Relaxed point defects in TiGeO4 (Cmmm)

Each is one defect in a periodic cell, named by the atoms that it adds and removes. Nearby atoms may have rearranged, and its site needn't be the most stable one. Unless it was free, the lattice is the bulk crystal's, which may come from another functional.

Pd in place of one Ti atom (Ge13O52PdTi12, charge -2), loosely relaxed in r2SCAN:
78
Lattice="-6.3837 6.4195 2.8941 3.1919 3.2098 8.6823 3.1919 9.6293 0" pbc="T T T"
O -1.904 3.228 1.45
Ge 0.007 3.229 1.449
Ge -0.009 9.63 1.443
O -1.285 6.429 1.451
O 1.278 6.407 1.453
O 1.877 9.634 1.513
O 0.004 1.995 2.896
O 0 4.446 2.899
O -3.194 5.189 2.894
Pd -6.382 6.419 2.893
Ti 0.012 6.425 2.896
O -3.202 7.637 2.894
O 3.192 7.632 2.896
O -0.003 8.401 2.894
Ti -3.191 9.625 2.897
Ti 3.193 9.627 2.859
O -0.01 10.857 2.894
O -3.189 11.567 2.892
Ti 0.003 12.836 2.885
O -3.198 13.972 2.894
Ge 0.008 3.209 4.339
O 1.911 3.211 4.331
Ge -3.177 6.416 4.338
O -1.285 6.423 4.339
O 1.286 6.421 4.342
O -4.461 9.642 4.349
O -1.898 9.617 4.343
Ge 0.004 9.628 4.34
O 1.904 9.63 4.348
Ge -3.189 12.816 4.343
O -1.279 12.82 4.347
O 1.293 12.839 4.343
O -1.869 16.041 4.414
O -0.007 4.441 5.782
Ti 0.005 6.417 5.799
O -3.182 7.643 5.79
O 3.193 7.653 5.781
O 0.005 8.401 5.787
Ti -3.19 9.622 5.803
Ti 3.195 9.635 5.772
O 0.001 10.855 5.787
O -3.187 11.604 5.793
O 3.188 11.614 5.783
Ti 0.002 12.839 5.775
O 0.014 14.817 5.792
O 1.875 3.217 7.16
O -1.286 6.417 7.231
O 1.285 6.436 7.227
Ge 3.194 6.442 7.231
O -1.898 9.627 7.227
Ge 0.002 9.629 7.234
O 1.904 9.64 7.231
O 4.468 9.615 7.225
Ge -3.189 12.838 7.234
O -1.28 12.837 7.232
O 1.291 12.834 7.235
Ge 3.184 12.84 7.234
O -1.904 16.046 7.243
Ge -0.002 16.048 7.235
O 3.204 5.286 8.68
Ti 0.003 6.42 8.689
O 3.196 7.691 8.682
O 0.016 8.4 8.681
Ti -3.185 9.63 8.716
Ti 3.198 9.632 8.677
O 0.009 10.855 8.681
O -3.185 11.625 8.678
O 3.208 11.621 8.68
Ti -0.006 12.831 8.677
O 3.2 14.067 8.679
O 0.006 14.811 8.675
O 0.002 17.262 8.678
O -1.87 9.624 10.063
Ge 0.016 9.627 10.132
O 1.291 12.828 10.123
O -1.272 12.851 10.121
Ge -0.001 16.029 10.125
O 1.909 16.029 10.124

Pd in place of one Ti atom (Ge13O52PdTi12, charge -1, atomic moments summing to 1 μB), loosely relaxed in r2SCAN:
78
Lattice="-6.3837 6.4195 2.8941 3.1919 3.2098 8.6823 3.1919 9.6293 0" pbc="T T T"
Ge 0.006 3.232 1.444
O -1.275 6.427 1.448
Ge -0.016 9.631 1.444
O -1.916 3.229 1.453
O 1.277 6.407 1.453
O 1.869 9.629 1.513
Ti 3.193 9.629 2.834
O 0 1.996 2.889
O 0 4.445 2.894
O -3.189 5.188 2.895
Ti 0.013 6.43 2.877
O -3.192 7.636 2.895
O 3.195 7.63 2.893
O -0.007 8.403 2.896
Ti -3.193 9.618 2.921
O -0.01 10.857 2.897
O -3.186 11.566 2.892
Ti -0.002 12.837 2.893
O -3.186 13.959 2.894
Ge 0.007 3.21 4.334
O 1.914 3.208 4.33
Ge -3.171 6.415 4.34
O -1.275 6.42 4.337
O 1.281 6.42 4.338
O -4.459 9.639 4.348
O -1.905 9.619 4.34
Ge 0.002 9.628 4.34
O 1.909 9.627 4.346
Ge -3.187 12.815 4.339
O 1.282 12.839 4.339
O -1.268 12.819 4.351
O -1.862 16.045 4.414
Ti 3.196 9.634 5.745
O -0.011 4.439 5.777
Ti 0.002 6.418 5.782
O -3.175 7.641 5.794
O 3.193 7.65 5.781
O 0.004 8.401 5.785
Ti -3.188 9.621 5.828
O 0.004 10.855 5.787
O -3.186 11.606 5.791
O 3.182 11.614 5.778
Ti 0.006 12.838 5.791
O 0.019 14.817 5.795
O 1.869 3.211 7.161
O -1.274 6.416 7.234
O 1.276 6.436 7.222
Ge 3.194 6.442 7.233
O -1.902 9.629 7.227
Ge 0.005 9.627 7.232
O 1.913 9.637 7.233
O 4.468 9.617 7.224
Ge -3.188 12.838 7.234
O -1.274 12.836 7.234
O 1.283 12.836 7.235
Ge 3.179 12.841 7.23
O -1.906 16.047 7.243
Ge 0.001 16.046 7.238
O 3.194 5.297 8.68
Ti 0.009 6.42 8.68
O 3.194 7.69 8.68
O 0.018 8.4 8.676
Ti -3.186 9.628 8.74
Ti 3.201 9.639 8.651
O 0.015 10.852 8.678
O -3.187 11.625 8.68
O 3.2 11.621 8.678
Ti -0.007 12.826 8.696
O 3.198 14.066 8.678
O 0.009 14.811 8.678
O 0.007 17.259 8.683
O -1.861 9.627 10.057
Ge 0.023 9.625 10.132
O -1.269 12.849 10.12
O 1.282 12.829 10.123
Ge 0.002 16.025 10.129
O 1.924 16.026 10.119
Pd -3.185 9.627 11.572

Pd in place of one Ti atom (Ge32O128PdTi31), relaxed in r2SCAN:
192
Lattice="0 12.839 0 0 6.4195 -11.5764 -12.7674 6.4195 0" pbc="T T T"
O -1.309 6.42 -10.081
Ge -6.384 9.629 -10.13
O -4.47 9.63 -10.13
O -1.913 9.631 -10.126
Ge 0 9.625 -10.117
O -11.459 12.839 -10.08
Ge -9.559 12.839 -10.136
O -7.657 12.84 -10.132
O -5.102 12.839 -10.128
Ge -3.191 12.839 -10.129
O -1.277 12.84 -10.133
O -8.297 16.049 -10.13
Ge -6.384 16.049 -10.13
O -4.47 16.049 -10.131
O -1.913 16.046 -10.127
O -10.855 16.051 -10.126
Ge 0 16.053 -10.117
O -11.491 19.259 -10.133
Ge -9.578 19.259 -10.129
O -7.665 19.259 -10.128
O -5.111 19.258 -10.132
Ge -3.209 19.259 -10.135
O -10.855 22.468 -10.127
O -8.298 22.468 -10.131
Ti 0 6.419 -8.694
O -3.195 7.644 -8.682
O -6.384 8.404 -8.682
O 0 8.409 -8.675
Ti -9.575 9.631 -8.682
Ti -3.193 9.628 -8.682
O -6.384 10.855 -8.683
O 0 10.857 -8.68
O -9.572 11.616 -8.681
O -3.191 11.614 -8.682
Ti -6.381 12.839 -8.68
Ti 0 12.839 -8.677
O -9.573 14.063 -8.682
O -3.191 14.064 -8.683
O -6.384 14.823 -8.682
O 0 14.822 -8.679
Ti -9.575 16.048 -8.682
Ti -3.193 16.049 -8.682
O -6.383 17.275 -8.683
O 0 17.269 -8.675
O -9.577 18.034 -8.682
O -3.195 18.034 -8.682
Ti -6.386 19.259 -8.679
O -9.577 20.485 -8.683
Ge -3.19 6.42 -7.235
O -1.278 6.42 -7.229
O -10.853 9.63 -7.235
O -8.296 9.629 -7.236
Ge -6.384 9.63 -7.235
O -4.472 9.63 -7.235
O -1.914 9.629 -7.235
Ge 0 9.631 -7.232
O -11.489 12.839 -7.228
Ge -9.578 12.84 -7.234
O -7.662 12.84 -7.235
O -5.104 12.839 -7.235
Ge -3.19 12.839 -7.236
O -1.279 12.84 -7.237
O -10.853 16.05 -7.234
O -8.296 16.049 -7.235
Ge -6.384 16.049 -7.235
O -4.472 16.048 -7.235
O -1.914 16.048 -7.235
Ge 0 16.047 -7.232
O -11.488 19.259 -7.237
Ge -9.577 19.259 -7.236
O -7.663 19.259 -7.235
O -5.106 19.258 -7.235
O -0.001 4.434 -5.788
O -3.192 5.194 -5.788
Ti -6.384 6.42 -5.788
Ti 0 6.419 -5.794
O -3.193 7.645 -5.788
O -6.384 8.404 -5.788
O 0 8.404 -5.788
Ti -9.575 9.63 -5.788
Ti -3.193 9.629 -5.788
O -6.384 10.855 -5.789
O -0.001 10.855 -5.789
O -9.575 11.614 -5.787
O -3.192 11.614 -5.789
Ti -6.384 12.839 -5.788
Ti 0 12.84 -5.783
O -9.575 14.065 -5.788
O -3.193 14.064 -5.789
O -6.384 14.823 -5.788
O 0 14.824 -5.788
Ti -9.575 16.049 -5.788
Ti -3.193 16.049 -5.788
O -6.384 17.275 -5.789
O -9.575 18.034 -5.789
O -9.575 20.484 -5.789
Ge 0 3.211 -4.345
O -7.662 6.42 -4.341
O -5.104 6.419 -4.342
Ge -3.191 6.419 -4.341
O -1.279 6.42 -4.34
O -10.853 9.631 -4.342
O -8.296 9.63 -4.342
Ge -6.384 9.629 -4.341
O -4.472 9.629 -4.341
O -1.914 9.629 -4.342
Ge 0 9.628 -4.345
O -11.488 12.839 -4.34
Ge -9.577 12.84 -4.341
O -7.664 12.84 -4.341
O -5.106 12.839 -4.342
Ge -3.19 12.839 -4.343
O -1.279 12.84 -4.348
O -10.853 16.049 -4.342
O -8.296 16.049 -4.341
Ge -6.384 16.049 -4.341
O -4.471 16.049 -4.341
O -1.914 16.048 -4.342
O -11.489 19.259 -4.348
Ge -9.578 19.259 -4.342
O 0 1.99 -2.901
O -0.001 4.437 -2.897
O -3.19 5.194 -2.894
Ti -6.381 6.42 -2.897
Ti 0 6.419 -2.899
O -9.573 7.644 -2.895
O -3.191 7.645 -2.894
O -6.384 8.404 -2.894
O 0 8.403 -2.897
Ti -9.575 9.629 -2.894
Ti -3.193 9.63 -2.895
O -6.383 10.855 -2.894
O -0.001 10.85 -2.902
O -9.577 11.614 -2.894
O -3.195 11.615 -2.895
Ti -6.386 12.839 -2.897
Ti 0 12.84 -2.883
O -9.577 14.065 -2.894
O -3.196 14.063 -2.896
O -6.383 14.823 -2.894
Ti -3.193 16.047 -2.894
Ti -9.575 16.051 -2.895
O -6.384 17.274 -2.894
O -9.572 18.035 -2.895
Ge 0 3.206 -1.459
O -1.913 9.627 -1.45
Ge 0 9.634 -1.46
O -1.309 12.839 -1.496
O -10.855 16.048 -1.45
O -11.458 19.258 -1.497
O -4.47 3.21 -1.446
O -1.913 3.211 -1.45
Ge -9.559 6.42 -1.441
O -7.657 6.42 -1.445
O -5.102 6.419 -1.449
Ge -3.19 6.419 -1.447
O -1.276 6.42 -1.443
O -10.855 9.632 -1.45
O -8.297 9.63 -1.446
Ge -6.384 9.63 -1.447
O -4.47 9.629 -1.446
O -11.491 12.839 -1.444
Ge -9.577 12.84 -1.447
O -7.665 12.839 -1.448
O -5.111 12.839 -1.445
Ge -3.209 12.839 -1.442
O -8.297 16.049 -1.446
Ge -6.383 16.049 -1.447
Pd 0.001 0.001 -0.002
O 0.001 1.988 0.001
Ti -3.19 3.211 0.001
O -6.383 4.435 0
O 0 4.414 0
O -9.574 5.193 0
O -3.19 5.194 0
Ti -6.375 6.42 0
Ti 0 6.42 0
O -9.575 7.647 0
O -3.19 7.644 0
O -6.383 8.404 0
O 0 8.426 0
Ti -9.578 9.63 0
Ti -3.19 9.629 0
O -6.385 10.855 -0.001
O -0.001 10.851 0
O -9.577 11.615 0
O -3.192 11.612 0
Ti -6.393 12.839 0
O -9.578 14.064 0
O -3.193 14.066 0
O -6.385 14.823 0
Ti -9.578 16.048 -0.001

Ru in place of one Ti atom (Ge13O52RuTi12, charge -2), loosely relaxed in r2SCAN:
78
Lattice="-6.3837 6.4195 2.8941 3.1919 3.2098 8.6823 3.1919 9.6293 0" pbc="T T T"
Ge 0.012 3.213 1.444
O -1.263 6.413 1.447
O 1.283 6.422 1.425
Ge -0.045 9.631 1.444
O -1.911 3.215 1.457
O 1.806 9.612 1.496
Ti 3.193 9.627 2.729
O 0.002 1.987 2.882
O 0.011 4.44 2.889
O -3.16 5.187 2.897
Ti 0.033 6.43 2.878
O -3.149 7.646 2.896
O 3.18 7.638 2.888
O -0.034 8.398 2.903
Ti -3.186 9.619 2.949
O -0.036 10.862 2.905
O -3.186 11.6 2.895
Ti -0.011 12.845 2.886
O -3.124 14.019 2.893
Ge 0.013 3.206 4.331
Ge -3.149 6.422 4.346
O -1.265 6.416 4.329
O 1.29 6.42 4.343
Ge 0.005 9.631 4.342
O 1.903 9.623 4.328
Ge -3.189 12.833 4.339
O 1.281 12.834 4.33
O 1.909 3.208 4.35
O -4.998 6.426 4.396
O -4.462 9.634 4.35
O -1.908 9.636 4.359
O -1.275 12.824 4.367
Ti 3.188 9.635 5.695
O -0.038 4.44 5.77
Ti -0.001 6.412 5.792
O 3.204 7.646 5.785
O -3.153 7.65 5.806
O -0.004 8.399 5.784
O 0.009 10.857 5.79
O -3.198 11.613 5.793
O 3.158 11.61 5.769
Ti 0.011 12.844 5.78
O 0.044 14.816 5.801
Ti -3.185 9.623 5.883
O -1.278 6.425 7.241
O 1.282 6.422 7.218
Ge 3.197 6.423 7.236
O -1.896 9.638 7.248
Ge 0.003 9.626 7.232
O 1.913 9.621 7.211
O 4.47 9.634 7.23
Ge -3.187 12.838 7.237
O -1.281 12.838 7.232
O 1.27 12.843 7.245
Ge 3.154 12.837 7.23
O 5.002 12.835 7.178
O -1.906 16.046 7.22
Ge -0.01 16.051 7.24
Ti 3.189 9.638 8.63
O 3.187 5.239 8.682
Ti 0.009 6.415 8.681
O 3.19 7.657 8.679
O 0.043 8.396 8.67
O 0.04 10.86 8.671
O -3.185 11.617 8.689
O 3.149 11.609 8.677
Ti -0.024 12.829 8.698
Ru 6.383 12.837 8.681
O 3.167 14.069 8.677
O -0.007 14.818 8.682
O -0.006 17.27 8.689
Ti -3.18 9.628 8.846
O -1.801 9.629 10.077
Ge 0.049 9.627 10.128
O -1.276 12.842 10.141
O 1.266 12.847 10.13
Ge -0.006 16.044 10.129
O 1.915 16.031 10.109

Ru in place of one Ti atom (Ge13O52RuTi12, atomic moments summing to 1.9 μB), loosely relaxed in r2SCAN:
78
Lattice="-6.3837 6.4195 2.8941 3.1919 3.2098 8.6823 3.1919 9.6293 0" pbc="T T T"
O -1.907 3.2 1.445
O -1.258 6.412 1.446
O 1.292 6.423 1.441
Ge -0.037 9.632 1.447
Ge 0.005 3.22 1.46
O 1.863 9.63 1.483
Ti 3.194 9.631 2.831
O 0.002 1.983 2.889
O 0.003 4.437 2.899
O -3.169 5.193 2.892
Ru -6.378 6.419 2.893
Ti 0.024 6.43 2.876
O -3.172 7.646 2.892
O 3.194 7.648 2.886
O -0.009 8.403 2.896
Ti -3.192 9.62 2.932
O -0.011 10.858 2.898
O -3.186 11.633 2.892
Ti 0.007 12.839 2.894
O -3.189 14.087 2.891
Ge 0.006 3.211 4.344
O 1.914 3.205 4.338
Ge -3.151 6.418 4.338
O -1.261 6.421 4.338
O 1.29 6.42 4.341
O -4.474 9.626 4.337
O -1.914 9.635 4.339
Ge 0.001 9.63 4.34
O 1.915 9.627 4.34
O -1.28 12.849 4.338
O 1.278 12.833 4.34
O -5.049 6.419 4.38
Ge -3.186 12.829 4.351
Ti 3.191 9.634 5.735
O -0.011 4.436 5.785
Ti 0.007 6.417 5.784
O -3.176 7.645 5.791
O 3.195 7.645 5.782
O 0.004 8.402 5.786
Ti -3.185 9.622 5.839
O 0.002 10.854 5.788
O -3.189 11.612 5.792
O 3.182 11.611 5.783
Ti -0.001 12.84 5.791
O 0.018 14.821 5.789
O -1.272 6.424 7.234
O 1.286 6.408 7.236
Ge 3.192 6.429 7.223
O -1.908 9.629 7.234
Ge 0.005 9.627 7.233
O 1.921 9.622 7.235
O 4.48 9.631 7.236
Ge -3.189 12.838 7.234
O -1.284 12.837 7.233
O 1.267 12.836 7.236
Ge 3.157 12.839 7.235
O 5.055 12.837 7.196
Ge 0 16.046 7.23
O -1.908 16.052 7.236
Ti 3.199 9.638 8.642
O 3.195 5.17 8.683
Ti -0.001 6.418 8.68
O 3.192 7.624 8.682
O 0.018 8.399 8.676
Ti -3.188 9.626 8.743
O 0.016 10.853 8.678
O -3.188 11.608 8.688
O 3.179 11.612 8.682
Ti -0.018 12.827 8.698
O 3.176 14.063 8.682
O 0.003 14.82 8.675
O 0.004 17.274 8.685
O -1.856 9.627 10.088
Ge 0.044 9.625 10.128
O -1.286 12.834 10.133
O 1.265 12.845 10.127
Ge 0.001 16.037 10.115
O 1.913 16.058 10.129

Ru in place of one Ti atom (Ge13O52RuTi12, charge -1, atomic moments summing to 1 μB), loosely relaxed in r2SCAN:
78
Lattice="-6.3837 6.4195 2.8941 3.1919 3.2098 8.6823 3.1919 9.6293 0" pbc="T T T"
O -1.911 3.205 1.446
Ge 0.01 3.213 1.449
O -1.258 6.411 1.443
O 1.286 6.418 1.439
Ge -0.042 9.631 1.447
O 1.825 9.626 1.498
Ti 3.192 9.629 2.764
O 0 1.983 2.886
O 0.002 4.436 2.892
O -3.157 5.189 2.895
Ru -6.378 6.419 2.893
Ti 0.025 6.429 2.868
O -3.156 7.648 2.895
O 3.193 7.645 2.888
O -0.029 8.399 2.899
O -0.026 10.861 2.903
O -3.186 11.617 2.895
Ti 0.007 12.84 2.892
O -3.189 14.053 2.892
Ti -3.19 9.62 2.951
Ge 0.011 3.208 4.336
O 1.91 3.205 4.342
Ge -3.146 6.418 4.343
O -1.259 6.418 4.338
O 1.288 6.419 4.338
O -4.467 9.63 4.345
O -1.911 9.637 4.349
Ge 0.002 9.63 4.34
O 1.906 9.621 4.333
Ge -3.189 12.835 4.344
O -1.275 12.846 4.344
O 1.277 12.832 4.339
O -5.012 6.419 4.397
Ti 3.188 9.635 5.701
O -0.027 4.439 5.775
Ti 0.007 6.414 5.784
O -3.159 7.647 5.8
O 3.194 7.643 5.782
O 0.001 8.401 5.785
O 0.005 10.856 5.788
O -3.189 11.614 5.791
O 3.165 11.609 5.773
Ti 0 12.843 5.79
O 0.034 14.819 5.799
Ti -3.183 9.622 5.874
O -1.271 6.425 7.236
O 1.282 6.411 7.23
Ge 3.195 6.423 7.23
O -1.9 9.636 7.242
Ge 0.004 9.627 7.233
O 1.917 9.621 7.225
O 4.474 9.627 7.228
Ge -3.189 12.838 7.234
O -1.282 12.837 7.235
O 1.265 12.839 7.237
Ge 3.153 12.839 7.23
O 5.019 12.838 7.179
Ge -0.005 16.049 7.238
O -1.905 16.052 7.232
Ti 3.197 9.637 8.623
O 3.195 5.204 8.681
Ti -0.001 6.418 8.681
O 3.192 7.641 8.679
O 0.032 8.396 8.671
O 0.035 10.857 8.675
O -3.187 11.612 8.686
O 3.163 11.61 8.679
Ti -0.019 12.828 8.706
O 3.164 14.067 8.679
O 0.005 14.821 8.682
O 0.007 17.275 8.688
Ti -3.186 9.629 8.811
O -1.819 9.632 10.075
Ge 0.049 9.625 10.129
O -1.28 12.839 10.134
O 1.264 12.846 10.13
Ge -0.004 16.045 10.124
O 1.917 16.052 10.128

Ru in place of one Ti atom (Ge32O128RuTi31, charge +2, atomic moments summing to 2 μB), relaxed in r2SCAN:
192
Lattice="0 12.839 0 0 6.4195 -11.5764 -12.7674 6.4195 0" pbc="T T T"
O -1.283 6.419 -10.144
Ge -6.384 9.629 -10.13
O -4.468 9.627 -10.129
O -1.906 9.624 -10.131
Ge 0 9.638 -10.114
O -11.484 12.839 -10.144
Ge -9.54 12.839 -10.133
O -7.651 12.838 -10.131
O -5.098 12.84 -10.128
Ge -3.19 12.839 -10.128
O -1.277 12.839 -10.132
O -10.861 16.044 -10.13
O -8.299 16.048 -10.13
Ge -6.384 16.049 -10.13
O -4.468 16.05 -10.129
Ge 0 16.04 -10.114
O -1.906 16.054 -10.13
O -11.49 19.259 -10.132
Ge -9.577 19.259 -10.128
O -7.669 19.258 -10.128
O -5.116 19.259 -10.131
Ge -3.227 19.258 -10.133
O -10.861 22.473 -10.13
O -8.299 22.471 -10.13
O -3.184 7.641 -8.688
O -6.386 8.403 -8.682
O 0 8.397 -8.686
Ti -3.191 9.632 -8.681
O -6.381 10.855 -8.683
O 0 10.857 -8.675
O -9.583 11.617 -8.687
O -3.188 11.613 -8.681
Ti -6.376 12.839 -8.679
Ti 0 12.839 -8.691
O -9.582 14.061 -8.688
O -3.187 14.064 -8.682
O -6.382 14.823 -8.682
O 0 14.821 -8.675
Ti -3.191 16.046 -8.682
Ti -9.576 16.051 -8.682
O -6.385 17.274 -8.683
O 0.001 17.281 -8.686
O -9.58 18.033 -8.681
O -3.185 18.037 -8.687
Ti -6.391 19.258 -8.679
O -9.58 20.484 -8.682
Ti -9.576 22.466 -8.681
Ti 0.001 6.419 -8.635
Ge -3.2 6.42 -7.237
O -1.278 6.419 -7.24
O -10.858 9.631 -7.235
O -8.298 9.632 -7.237
Ge -6.383 9.629 -7.235
O -4.469 9.627 -7.236
O -1.909 9.627 -7.235
Ge 0 9.628 -7.231
O -11.489 12.84 -7.24
Ge -9.566 12.839 -7.237
O -7.661 12.839 -7.237
O -5.102 12.84 -7.233
Ge -3.194 12.839 -7.233
O -1.278 12.839 -7.234
O -10.858 16.045 -7.235
O -8.298 16.048 -7.236
Ge -6.384 16.049 -7.235
O -4.469 16.05 -7.236
Ge 0 16.049 -7.231
O -1.909 16.052 -7.235
O -11.489 19.259 -7.235
Ge -9.573 19.259 -7.234
O -7.665 19.258 -7.233
O -5.106 19.259 -7.238
O 0.001 4.439 -5.79
O -3.189 5.195 -5.79
Ti -6.384 6.419 -5.788
Ti 0 6.42 -5.763
O -3.188 7.644 -5.79
O -6.384 8.403 -5.788
O 0 8.401 -5.789
Ti -9.576 9.629 -5.788
Ti -3.191 9.629 -5.788
O -6.383 10.855 -5.788
O 0.001 10.858 -5.787
O -9.579 11.614 -5.79
O -3.189 11.614 -5.786
Ti -6.384 12.839 -5.788
Ti 0 12.839 -5.813
O -9.578 14.064 -5.79
O -3.188 14.064 -5.786
O -6.384 14.823 -5.788
O 0 14.82 -5.787
Ti -9.576 16.049 -5.789
Ti -3.191 16.049 -5.788
O -6.383 17.275 -5.788
O -9.579 18.034 -5.786
O -9.578 20.483 -5.786
Ge 0 3.209 -4.345
O -7.661 6.419 -4.338
O -5.102 6.42 -4.343
Ge -3.194 6.419 -4.343
O -1.279 6.419 -4.341
O -10.858 9.626 -4.341
O -8.298 9.628 -4.34
Ge -6.384 9.629 -4.341
O -4.469 9.63 -4.34
O -1.909 9.633 -4.341
Ge 0 9.63 -4.345
O -11.489 12.84 -4.342
Ge -9.574 12.839 -4.343
O -7.665 12.839 -4.343
O -5.106 12.84 -4.339
Ge -3.201 12.839 -4.339
O -1.278 12.839 -4.336
Ge -6.384 16.049 -4.341
O -4.469 16.047 -4.34
O -1.909 16.047 -4.341
O -10.858 16.051 -4.341
O -8.298 16.051 -4.34
O -11.49 19.259 -4.336
Ge -9.567 19.258 -4.339
O -0.001 1.977 -2.89
Ti -3.191 3.213 -2.895
O 0 4.438 -2.901
O -3.188 5.194 -2.894
Ti -6.376 6.42 -2.897
Ti 0 6.42 -2.885
O -9.582 7.642 -2.889
O -3.187 7.645 -2.895
O -6.382 8.404 -2.894
O 0 8.402 -2.901
Ti -9.576 9.632 -2.895
Ti -3.191 9.627 -2.895
O -6.385 10.855 -2.894
O 0.001 10.862 -2.891
O -9.58 11.614 -2.895
O -3.185 11.617 -2.888
Ti -6.391 12.839 -2.897
Ti -0.001 12.839 -2.941
O -9.579 14.065 -2.895
O -3.184 14.061 -2.889
O -6.386 14.823 -2.894
Ti -9.576 16.046 -2.895
O -6.381 17.275 -2.894
O -9.583 18.037 -2.888
Ge 0 3.219 -1.462
Ge 0.001 9.621 -1.462
O -4.468 3.208 -1.447
O -1.906 3.205 -1.446
Ge -9.54 6.42 -1.443
O -7.651 6.419 -1.446
O -5.098 6.42 -1.449
Ge -3.19 6.42 -1.448
O -1.277 6.419 -1.444
O -10.861 9.624 -1.446
O -8.299 9.628 -1.447
Ge -6.383 9.629 -1.447
O -4.468 9.63 -1.447
O -1.906 9.634 -1.446
O -11.49 12.839 -1.444
Ge -9.577 12.839 -1.448
O -7.669 12.839 -1.448
O -5.116 12.84 -1.446
Ge -3.227 12.839 -1.443
O -1.283 12.839 -1.432
Ge -6.383 16.049 -1.447
O -10.861 16.054 -1.446
O -8.299 16.051 -1.447
O -11.484 19.259 -1.432
Ru 0 0 0
O 0.001 1.969 0
Ti -3.192 3.216 0
O -6.38 4.435 0
O 0 4.418 0
O -9.573 5.196 0
O -3.187 5.194 0.001
Ti -6.366 6.42 0
Ti 0 6.419 0
O -9.572 7.644 0
O -3.187 7.645 0
O -6.381 8.404 0
O 0 8.422 0
Ti -9.576 9.635 0
Ti -3.191 9.623 0
O -6.386 10.855 0
O 0 10.87 0
O -9.58 11.614 0
O -3.195 11.615 0.001
Ti -6.401 12.839 0
O -9.58 14.064 0
O -3.194 14.063 0
O -6.387 14.823 0
Ti -9.576 16.043 0
